Relaxed crystal structures

Al2HfN3 (P42/mmc), relaxed in r2SCAN:
{"group": "P4_2/mmc", "cell": {"a": 3.162, "c": 14.333}, "sites": [["Al", "4i", 0, 0.5, 0.3244], ["Hf", "2c", 0, 0.5, 0], ["N", "2e", 0, 0, 0.25], ["N", "4h", 0.5, 0.5, 0.1014]]}

Al2HfN3 (P63mc), relaxed in r2SCAN:
{"group": "P6_3mc", "cell": {"a": 3.137, "c": 15.634}, "sites": [["N", "2b", "1/3", "2/3", 0], ["Al", "2b", "1/3", "2/3", 0.5471], ["N", "2b", "1/3", "2/3", 0.6646], ["Al", "2b", "1/3", "2/3", 0.2069], ["N", "2b", "1/3", "2/3", 0.3239], ["Hf", "2a", 0, 0, 0.3958]]}

Al2HfN3 (P-3m1), relaxed in r2SCAN:
{"group": "P-3m1", "cell": {"a": 3.115, "c": 15.873}, "sites": [["Hf", "1a", 0, 0, 0], ["N", "2d", "1/3", "2/3", 0.0738], ["Al", "2d", "1/3", "2/3", 0.1871], ["N", "2d", "2/3", "1/3", 0.2321], ["Al", "2d", "2/3", "1/3", 0.3462], ["N", "2d", "1/3", "2/3", 0.3936], ["Hf", "1b", 0, 0, 0.5]]}

Al2HfN3 (P63/mmc), relaxed in r2SCAN:
{"group": "P6_3/mmc", "cell": {"a": 3.133, "c": 31.399}, "sites": [["Hf", "2a", 0, 0, 0], ["N", "4f", "1/3", "2/3", 0.0371], ["Al", "4f", "1/3", "2/3", 0.094], ["N", "4f", "2/3", "1/3", 0.1172], ["Al", "4f", "2/3", "1/3", 0.1745], ["N", "4f", "1/3", "2/3", 0.1993], ["Hf", "2b", 0, 0, 0.25]]}

Al2HfN3 (P3m1), relaxed in r2SCAN:
{"group": "P3m1", "cell": {"a": 3.133, "c": 91.996}, "sites": [["N", "1a", 0, 0, 0], ["Al", "1b", "1/3", "2/3", 0.0066], ["N", "1b", "1/3", "2/3", 0.0272], ["Al", "1a", 0, 0, 0.0335], ["N", "1a", 0, 0, 0.0541], ["Al", "1b", "1/3", "2/3", 0.0605], ["N", "1b", "1/3", "2/3", 0.0811], ["Al", "1a", 0, 0, 0.0875], ["N", "1a", 0, 0, 0.1081], ["Al", "1b", "1/3", "2/3", 0.1145], ["N", "1b", "1/3", "2/3", 0.1351], ["Al", "1a", 0, 0, 0.1415], ["N", "1a", 0, 0, 0.1621], ["Al", "1b", "1/3", "2/3", 0.1684], ["N", "1b", "1/3", "2/3", 0.1891], ["Al", "1a", 0, 0, 0.1954], ["N", "1a", 0, 0, 0.216], ["Al", "1b", "1/3", "2/3", 0.2224], ["N", "1b", "1/3", "2/3", 0.243], ["Al", "1a", 0, 0, 0.2494], ["N", "1a", 0, 0, 0.27], ["Al", "1b", "1/3", "2/3", 0.2764], ["N", "1b", "1/3", "2/3", 0.297], ["Al", "1a", 0, 0, 0.3034], ["N", "1a", 0, 0, 0.324], ["Al", "1b", "1/3", "2/3", 0.3304], ["N", "1b", "1/3", "2/3", 0.351], ["Al", "1a", 0, 0, 0.3573], ["N", "1a", 0, 0, 0.3779], ["Al", "1b", "1/3", "2/3", 0.3843], ["N", "1b", "1/3", "2/3", 0.4049], ["Al", "1a", 0, 0, 0.4113], ["N", "1a", 0, 0, 0.4319], ["Al", "1b", "1/3", "2/3", 0.4383], ["N", "1b", "1/3", "2/3", 0.4589], ["Al", "1a", 0, 0, 0.4653], ["N", "1a", 0, 0, 0.4859], ["Al", "1b", "1/3", "2/3", 0.4922], ["N", "1b", "1/3", "2/3", 0.5128], ["Al", "1a", 0, 0, 0.5192], ["N", "1a", 0, 0, 0.5398], ["Al", "1b", "1/3", "2/3", 0.5462], ["N", "1b", "1/3", "2/3", 0.5668], ["Al", "1a", 0, 0, 0.5732], ["N", "1a", 0, 0, 0.5938], ["Al", "1b", "1/3", "2/3", 0.6002], ["N", "1b", "1/3", "2/3", 0.6208], ["Al", "1a", 0, 0, 0.6271], ["N", "1a", 0, 0, 0.6476], ["Hf", "1b", "1/3", "2/3", 0.6592], ["N", "1c", "2/3", "1/3", 0.6739], ["Hf", "1a", 0, 0, 0.6891], ["N", "1c", "2/3", "1/3", 0.7045], ["Hf", "1b", "1/3", "2/3", 0.7181], ["N", "1a", 0, 0, 0.7321], ["Hf", "1c", "2/3", "1/3", 0.7475], ["N", "1a", 0, 0, 0.7629], ["Hf", "1b", "1/3", "2/3", 0.7767], ["N", "1c", "2/3", "1/3", 0.7906], ["Hf", "1a", 0, 0, 0.806], ["N", "1c", "2/3", "1/3", 0.8214], ["Hf", "1b", "1/3", "2/3", 0.8352], ["N", "1a", 0, 0, 0.8491], ["Hf", "1c", "2/3", "1/3", 0.8645], ["N", "1a", 0, 0, 0.8799], ["Hf", "1b", "1/3", "2/3", 0.8936], ["N", "1c", "2/3", "1/3", 0.9077], ["Hf", "1a", 0, 0, 0.9231], ["N", "1c", "2/3", "1/3", 0.9384], ["Hf", "1b", "1/3", "2/3", 0.9519], ["N", "1a", 0, 0, 0.9664], ["Hf", "1c", "2/3", "1/3", 0.9814]]}

Al2HfN3 (Cmc21), relaxed in r2SCAN:
{"group": "Cmc2_1", "cell": {"a": 10.014, "b": 5.741, "c": 4.798}, "sites": [["Hf", "4a", 0, 0.3328, 0], ["Al", "8b", 0.1721, 0.8415, 0.0499], ["N", "4a", 0, 0.2882, 0.4801], ["N", "8b", 0.1843, 0.8461, 0.4412]]}

Al2HfN3 (P-3m1), relaxed in r2SCAN:
{"group": "P-3m1", "cell": {"a": 2.959, "c": 7.468}, "sites": [["Hf", "1a", 0, 0, 0], ["N", "2d", "1/3", "2/3", 0.1949], ["Al", "2d", "2/3", "1/3", 0.344], ["N", "1b", 0, 0, 0.5]]}

Al2HfN3 (R-3m), relaxed in r2SCAN:
{"group": "R-3m", "cell": {"a": 3.26, "c": 23.156}, "sites": [["Hf", "3a", 0, 0, 0], ["N", "6c", 0, 0, 0.285], ["Al", "6c", 0, 0, 0.2084], ["N", "3b", 0, 0, 0.5]]}

Al2HfN3 (P3m1), relaxed in r2SCAN:
{"group": "P3m1", "cell": {"a": 3.135, "c": 30.785}, "sites": [["N", "1a", 0, 0, 0], ["Al", "1b", "1/3", "2/3", 0.0203], ["N", "1b", "1/3", "2/3", 0.0813], ["Al", "1a", 0, 0, 0.1008], ["N", "1a", 0, 0, 0.162], ["Al", "1b", "1/3", "2/3", 0.1817], ["N", "1b", "1/3", "2/3", 0.2429], ["Al", "1a", 0, 0, 0.2625], ["N", "1a", 0, 0, 0.3237], ["Al", "1b", "1/3", "2/3", 0.3434], ["N", "1b", "1/3", "2/3", 0.4046], ["Al", "1a", 0, 0, 0.4242], ["N", "1a", 0, 0, 0.4854], ["Al", "1b", "1/3", "2/3", 0.505], ["N", "1b", "1/3", "2/3", 0.5663], ["Al", "1a", 0, 0, 0.5858], ["N", "1a", 0, 0, 0.6466], ["Hf", "1b", "1/3", "2/3", 0.6815], ["N", "1c", "2/3", "1/3", 0.725], ["Hf", "1a", 0, 0, 0.7709], ["N", "1c", "2/3", "1/3", 0.8169], ["Hf", "1b", "1/3", "2/3", 0.8564], ["N", "1a", 0, 0, 0.8998], ["Hf", "1c", "2/3", "1/3", 0.9445]]}
